Relaxed surfaces of SrFI (R-3m)

Miller indices refer to the conventional cell with roughly a = 4.2 Å, c = 33.2 Å. A slab's termination, or an adsorbate's site, needn't be the most stable one. Unless it was free, the lattice is the bulk crystal's, which may come from another functional.

A (0001) slab (2 F, 2 I and 2 Sr atoms), relaxed in r2SCAN+rVV10:
6
Lattice="4.3336 0 0 -2.1668 3.753 0 0 0 22.6714" pbc="T T F"
I 0 0 7.7
Sr 0 2.502 9.713
F 2.167 1.251 10.521
F 0 2.502 12.15
Sr 2.167 1.251 12.958
I 0 0 14.971
